Relaxed structures from a DFT study of an uncharged 180° domain wall in an NbOI2-type monolayer of NbOI2

They can include metastable forms, forms that only their symmetry keeps from distorting, and reference structures, such as a clean host or a free molecule. Many lattices were held, and may come from another functional.

A free-standing sheet (8 I, 4 Nb and 4 O atoms), relaxed in r2SCAN+rVV10:
16
Lattice="3.8938 0 0 0 15.0224 0 0 0 19" pbc="T T F"
I 0.05 0 7.199
I 0.05 7.511 7.199
I 0.006 3.756 7.62
I 0.093 11.267 7.62
Nb 0.137 1.558 9.5
O 1.982 1.583 9.5
O 1.982 5.928 9.5
Nb 0.137 5.954 9.5
O 2.011 9.094 9.5
Nb 3.856 9.069 9.5
O 2.011 13.44 9.5
Nb 3.856 13.465 9.5
I 0.006 3.756 11.38
I 0.093 11.267 11.38
I 0.05 0 11.801
I 0.05 7.511 11.801

A free-standing sheet (16 I, 8 Nb and 8 O atoms), relaxed in r2SCAN+rVV10:
32
Lattice="3.8938 0 0 0 30.0447 0 0 0 19" pbc="T T F"
I 0.05 0 7.199
I 0.021 7.511 7.202
I 0.05 15.022 7.199
I 0.078 22.534 7.202
I 0.004 3.755 7.619
I 0.004 11.268 7.619
I 0.095 18.777 7.619
I 0.095 26.29 7.619
Nb 0.137 1.557 9.5
O 1.982 1.583 9.5
O 1.979 5.921 9.5
Nb 0.138 5.952 9.5
Nb 0.138 9.07 9.5
O 1.979 9.102 9.5
O 1.982 13.44 9.5
Nb 0.137 13.465 9.5
O 2.011 16.605 9.5
Nb 3.856 16.58 9.5
O 2.014 20.943 9.5
Nb 3.855 20.974 9.5
O 2.014 24.124 9.5
Nb 3.855 24.093 9.5
O 2.011 28.462 9.5
Nb 3.856 28.487 9.5
I 0.004 3.755 11.381
I 0.004 11.268 11.381
I 0.095 18.777 11.381
I 0.095 26.29 11.381
I 0.05 0 11.801
I 0.021 7.511 11.798
I 0.05 15.022 11.801
I 0.078 22.534 11.798

A free-standing sheet (16 I, 8 Nb and 8 O atoms), relaxed in r2SCAN+rVV10:
32
Lattice="3.8938 0 0 0 30.0447 0 0 0 19" pbc="T T F"
I 0.022 0 7.202
I 0.022 7.511 7.202
I 0.022 15.022 7.202
I 0.022 22.534 7.202
I 0.003 3.756 7.618
I 0.003 11.267 7.618
I 0.003 18.778 7.618
I 0.003 26.289 7.618
Nb 0.14 1.559 9.5
O 1.981 1.59 9.5
O 1.981 5.921 9.5
Nb 0.14 5.952 9.5
Nb 0.14 9.07 9.5
O 1.981 9.102 9.5
O 1.981 13.432 9.5
Nb 0.14 13.463 9.5
Nb 0.14 16.581 9.5
O 1.981 16.613 9.5
O 1.981 20.943 9.5
Nb 0.14 20.975 9.5
Nb 0.14 24.092 9.5
O 1.981 24.124 9.5
Nb 0.14 28.486 9.5
O 1.981 28.454 9.5
I 0.003 3.756 11.382
I 0.003 11.267 11.382
I 0.003 18.778 11.382
I 0.003 26.289 11.382
I 0.022 0 11.798
I 0.022 7.511 11.798
I 0.022 15.022 11.798
I 0.022 22.534 11.798

A free-standing sheet (16 I, 8 Nb and 8 O atoms), relaxed in r2SCAN+rVV10:
32
Lattice="3.8938 0 0 0 30.0447 0 0 0 19" pbc="T T F"
I 0.034 0 7.202
I 0.065 7.511 7.202
I 0.065 15.022 7.202
I 0.034 22.534 7.202
I 0.05 3.756 7.618
I 0.046 11.267 7.618
I 0.05 18.778 7.618
I 0.053 26.289 7.618
O 1.971 1.59 9.5
Nb 3.813 1.559 9.5
O 2.021 5.921 9.5
Nb 0.18 5.952 9.5
Nb 0.182 9.07 9.5
O 2.023 9.101 9.5
O 2.023 13.432 9.5
Nb 0.182 13.463 9.5
Nb 0.18 16.581 9.5
O 2.021 16.613 9.5
O 1.971 20.943 9.5
Nb 3.813 20.974 9.5
O 1.97 24.124 9.5
Nb 3.811 24.092 9.5
O 1.97 28.455 9.5
Nb 3.811 28.486 9.5
I 0.05 3.756 11.382
I 0.046 11.267 11.382
I 0.05 18.778 11.382
I 0.053 26.289 11.382
I 0.034 0 11.798
I 0.065 7.511 11.798
I 0.065 15.022 11.798
I 0.034 22.534 11.798

A free-standing sheet (8 I, 4 Nb and 4 O atoms), relaxed in PBEsol:
16
Lattice="3.8598 0 0 0 14.9329 0 0 0 19" pbc="T T F"
I 0.049 0 7.222
I 0.049 7.466 7.222
I 0.035 3.733 7.636
I 0.063 11.2 7.636
Nb 0.08 1.555 9.5
O 1.977 1.591 9.5
Nb 0.08 5.912 9.5
O 1.977 5.875 9.5
Nb 0.018 9.021 9.5
O 1.981 9.057 9.5
O 1.981 13.342 9.5
Nb 0.018 13.378 9.5
I 0.035 3.733 11.364
I 0.063 11.2 11.364
I 0.049 0 11.778
I 0.049 7.466 11.778

A free-standing sheet (16 I, 8 Nb and 8 O atoms), relaxed in PBEsol:
32
Lattice="3.8598 0 0 0 29.8658 0 0 0 19" pbc="T T F"
I 0.049 0 7.222
I 0.042 7.466 7.223
I 0.049 14.933 7.222
I 0.057 22.399 7.223
I 0.035 3.733 7.636
I 0.035 11.2 7.636
I 0.064 18.666 7.636
I 0.064 26.133 7.636
Nb 0.081 1.555 9.5
O 1.977 1.591 9.5
Nb 0.085 5.911 9.5
O 1.978 5.874 9.5
Nb 0.085 9.022 9.5
O 1.978 9.059 9.5
O 1.977 13.342 9.5
Nb 0.081 13.378 9.5
Nb 0.017 16.488 9.5
O 1.981 16.524 9.5
Nb 0.013 20.844 9.5
O 1.98 20.806 9.5
Nb 0.013 23.954 9.5
O 1.98 23.992 9.5
Nb 0.017 28.311 9.5
O 1.981 28.275 9.5
I 0.035 3.733 11.364
I 0.035 11.2 11.364
I 0.064 18.666 11.364
I 0.064 26.133 11.364
I 0.049 0 11.778
I 0.042 7.466 11.777
I 0.049 14.933 11.778
I 0.057 22.399 11.777

A free-standing sheet (16 I, 8 Nb and 8 O atoms), relaxed in PBEsol:
32
Lattice="3.8598 0 0 0 29.8658 0 0 0 19" pbc="T T F"
I 0.038 0 7.223
I 0.038 7.466 7.223
I 0.038 14.933 7.223
I 0.038 22.399 7.223
I 0.03 3.733 7.636
I 0.03 11.2 7.636
I 0.03 18.666 7.636
I 0.03 26.133 7.636
Nb 0.083 1.555 9.5
O 1.974 1.593 9.5
Nb 0.083 5.911 9.5
O 1.974 5.873 9.5
Nb 0.083 9.022 9.5
O 1.974 9.059 9.5
O 1.974 13.34 9.5
Nb 0.083 13.378 9.5
Nb 0.083 16.488 9.5
O 1.974 16.526 9.5
Nb 0.083 20.844 9.5
O 1.974 20.806 9.5
Nb 0.083 23.955 9.5
O 1.974 23.992 9.5
Nb 0.083 28.31 9.5
O 1.974 28.273 9.5
I 0.03 3.733 11.364
I 0.03 11.2 11.364
I 0.03 18.666 11.364
I 0.03 26.133 11.364
I 0.038 0 11.777
I 0.038 7.466 11.777
I 0.038 14.933 11.777
I 0.038 22.399 11.777

A free-standing sheet (16 I, 8 Nb and 8 O atoms), relaxed in PBEsol:
32
Lattice="3.8598 0 0 0 29.8658 0 0 0 19" pbc="T T F"
I 0.045 0 7.223
I 0.054 7.467 7.223
I 0.054 14.933 7.223
I 0.045 22.399 7.223
I 0.049 3.733 7.636
I 0.045 11.2 7.636
I 0.049 18.666 7.636
I 0.053 26.133 7.636
Nb 0.001 1.555 9.5
O 1.968 1.593 9.5
Nb 0.097 5.911 9.5
O 1.99 5.874 9.5
Nb 0.097 9.022 9.5
O 1.989 9.059 9.5
O 1.989 13.34 9.5
Nb 0.097 13.378 9.5
Nb 0.097 16.488 9.5
O 1.99 16.525 9.5
Nb 0.001 20.844 9.5
O 1.968 20.807 9.5
Nb 0.001 23.955 9.5
O 1.969 23.992 9.5
Nb 0.001 28.311 9.5
O 1.969 28.273 9.5
I 0.049 3.733 11.364
I 0.045 11.2 11.364
I 0.049 18.666 11.364
I 0.053 26.133 11.364
I 0.045 0 11.777
I 0.054 7.467 11.777
I 0.054 14.933 11.777
I 0.045 22.399 11.777
